Relaxed structures: P21/m MoTe2(001) on Pm-3n W(111)

2 cells of MoTe2(001) on 1 of W(111), with [1-10] along [10-1]; the film is strained by +1.8% and −2.5% in the plane and +0.8% along its normal. The learned potential PET-MAD placed the film on the substrate, for up to three pairs of terminations. DFT then relaxed up to 6 Å on each side of the interface, with the rest of the substrate held and the rest of the film rigid, and the same atoms of each slab alone.

The strained slab of P21/m MoTe2(001) alone (8 Mo and 16 Te atoms), relaxed in r2SCAN+rVV10:
24
Lattice="7.1235 0 0 -3.5617 6.1691 0 0 0 25.6" pbc="T T F"
Te 3.332 1.665 7.12
Te 1.553 4.752 7.117
Te -0.196 1.687 7.701
Te -1.979 4.767 7.708
Mo 1.921 2.912 9.059
Mo 0.141 5.989 9.062
Mo 4.732 2.465 9.286
Mo 2.947 5.56 9.285
Te 1.509 0.612 10.629
Te -0.273 3.693 10.633
Te 5.089 0.62 11.235
Te 3.314 3.708 11.228
Te 0.388 2.018 14.226
Te -1.392 5.103 14.226
Te 3.928 2.006 14.813
Te 2.147 5.091 14.813
Mo 1.818 0.784 16.177
Mo 0.037 3.868 16.177
Mo 6.118 1.218 16.385
Mo 4.337 4.303 16.385
Te 2.223 3.077 17.782
Te 0.442 6.162 17.782
Te -1.362 3.07 18.338
Te -3.143 6.155 18.338

The interface (8 Mo, 16 Te and 32 W atoms), relaxed in r2SCAN+rVV10:
56
Lattice="7.1235 0 0 -3.5617 6.1691 0 0 0 38.4" pbc="T T F"
W 1.674 0.272 7.663
W 6.058 1.296 7.663
W 2.984 4.595 7.658
W 3.565 2.057 8.157
W 0.815 2.573 8.887
W -1.729 4.174 8.889
W 0.931 5.581 8.884
W 0.005 0 9.714
W 2.724 0.523 10.378
W 5.309 2.091 10.378
W 2.656 3.55 10.38
W 0.002 4.113 11.08
W 0.887 1.541 11.8
W -2.668 4.627 11.8
W 1.782 6.165 11.8
W 3.562 2.056 12.548
W -0.872 2.571 13.279
W 1.771 4.129 13.281
W -0.892 5.642 13.278
W -3.557 6.165 14.006
W 4.46 0.526 14.719
W 1.798 2.048 14.712
W 4.432 3.579 14.71
W 0.004 4.115 15.465
W -0.827 1.53 16.202
W 2.651 4.669 16.206
W -1.811 6.151 16.199
W 3.559 2.035 16.868
W -1.789 4.006 17.458
W 0.989 2.584 17.591
W 0.865 5.696 17.583
W -0.01 0.048 18.289
Te 3.57 2.178 19.562
Te -1.538 5.166 19.869
Te 0.013 2.113 20.211
Te 1.802 5.236 20.223
Mo 3.401 0.478 21.627
Mo 4.96 3.186 21.624
Mo 2.221 2.978 21.765
Mo -3.099 5.967 21.844
Te 0.037 4.215 23.089
Te 5.485 1.065 23.269
Te 1.868 1.121 23.732
Te 3.627 4.136 23.768
Te -0.505 2.457 26.785
Te 1.276 5.541 26.785
Te 3.086 2.446 27.372
Te -2.257 5.53 27.372
Mo 5.198 1.225 28.737
Mo -0.145 4.31 28.737
Mo 0.897 1.661 28.946
Mo 2.678 4.746 28.946
Te 3.007 0.441 30.336
Te 4.787 3.526 30.336
Te 6.592 0.427 30.901
Te 1.25 3.511 30.901

The strained slab of P21/m MoTe2(001) alone (8 Mo and 16 Te atoms), relaxed in r2SCAN+rVV10:
24
Lattice="7.1235 0 0 -3.5617 6.1691 0 0 0 25.6" pbc="T T F"
Te 4.027 2.065 7.159
Te -1.32 5.151 7.154
Te 0.434 2.084 7.743
Te 2.211 5.168 7.738
Mo 3.653 0.219 9.099
Mo -1.683 3.309 9.101
Mo 2.632 2.877 9.324
Mo -2.717 5.954 9.323
Te 5.847 1.013 10.66
Te 0.509 4.099 10.666
Te 2.264 1.027 11.265
Te 4.049 4.109 11.271
Te -0.152 2.415 14.225
Te 1.629 5.5 14.225
Te 3.439 2.404 14.812
Te -1.904 5.489 14.812
Mo 5.551 1.184 16.177
Mo 0.208 4.268 16.177
Mo 1.25 1.619 16.385
Mo 3.031 4.704 16.385
Te 3.36 0.4 17.776
Te -1.983 3.484 17.776
Te -0.178 0.385 18.34
Te 1.603 3.47 18.34

The interface (8 Mo, 16 Te and 32 W atoms), relaxed in r2SCAN+rVV10:
56
Lattice="7.1235 0 0 -3.5617 6.1691 0 0 0 38.4" pbc="T T F"
W 0.003 4.116 7.483
W 1.695 0.169 8.064
W 6.131 1.372 8.067
W 2.876 4.621 8.062
W 3.566 2.055 8.645
W 0.84 2.572 9.347
W 0.917 5.606 9.345
W -1.748 4.155 9.351
W 0.004 0.001 10.171
W 2.7 0.521 10.848
W 2.663 3.571 10.849
W 5.322 2.075 10.85
W 0.002 4.113 11.575
W 5.346 0 12.285
W 0.89 1.537 12.284
W 4.45 4.628 12.285
W 3.56 2.062 13.011
W -0.892 2.572 13.754
W 1.791 4.1 13.751
W -0.895 5.668 13.752
W 0.002 0.011 14.485
W 4.462 0.556 15.171
W 1.799 2.02 15.225
W 4.436 3.617 15.209
W -0.009 4.122 15.88
W -0.822 1.549 16.641
W 2.636 4.734 16.632
W -1.867 6.109 16.759
W 3.596 2.108 17.312
W 0.663 5.758 17.897
W 1.008 2.833 18.005
W -1.608 3.804 18.133
Te -2.086 6.097 19.659
Te 3.377 2.749 19.933
Te 1.511 5.855 20.449
Te -0.176 2.837 20.532
Mo 2.901 0.791 21.771
Mo -2.237 4.2 21.784
Mo 0.096 0.435 21.946
Mo 2.069 3.721 22.027
Te 5.1 1.79 23.279
Te -0.129 4.86 23.441
Te 1.562 1.757 23.861
Te 3.452 4.87 23.988
Te 4.55 0.121 26.964
Te -0.792 3.205 26.964
Te 1.018 0.11 27.55
Te 2.798 3.194 27.55
Mo 4.911 1.974 28.916
Mo -0.432 5.058 28.916
Mo 0.61 2.409 29.124
Mo 2.391 5.494 29.124
Te 2.719 1.19 30.514
Te 4.5 4.274 30.514
Te 6.305 1.175 31.079
Te 0.963 4.26 31.079

The slab of Pm-3n W(111) alone (32 W atoms), relaxed in r2SCAN+rVV10:
32
Lattice="7.1235 0 0 -3.5617 6.1691 0 0 0 24" pbc="T T F"
W 0.003 4.116 6.788
W 1.695 0.169 7.369
W 6.131 1.372 7.373
W 2.876 4.621 7.368
W 3.566 2.055 7.951
W 0.84 2.572 8.653
W -1.748 4.155 8.657
W 0.917 5.606 8.651
W 0.004 0.001 9.477
W 2.7 0.521 10.153
W 5.322 2.075 10.156
W 2.663 3.571 10.155
W 0.002 4.113 10.881
W 5.346 0 11.59
W 0.89 1.537 11.59
W 4.45 4.628 11.591
W 3.562 2.055 12.318
W -0.892 2.564 13.057
W 1.788 4.111 13.055
W -0.893 5.66 13.06
W -3.561 6.168 13.797
W 4.477 0.55 14.501
W 1.806 2.02 14.502
W 4.41 3.598 14.5
W 0.002 4.112 15.169
W -0.815 1.531 15.995
W 2.647 4.696 16.001
W -1.824 6.111 16
W 3.565 2.056 16.69
W 1.092 2.823 17.209
W -1.649 3.811 17.213
W 0.566 5.699 17.213
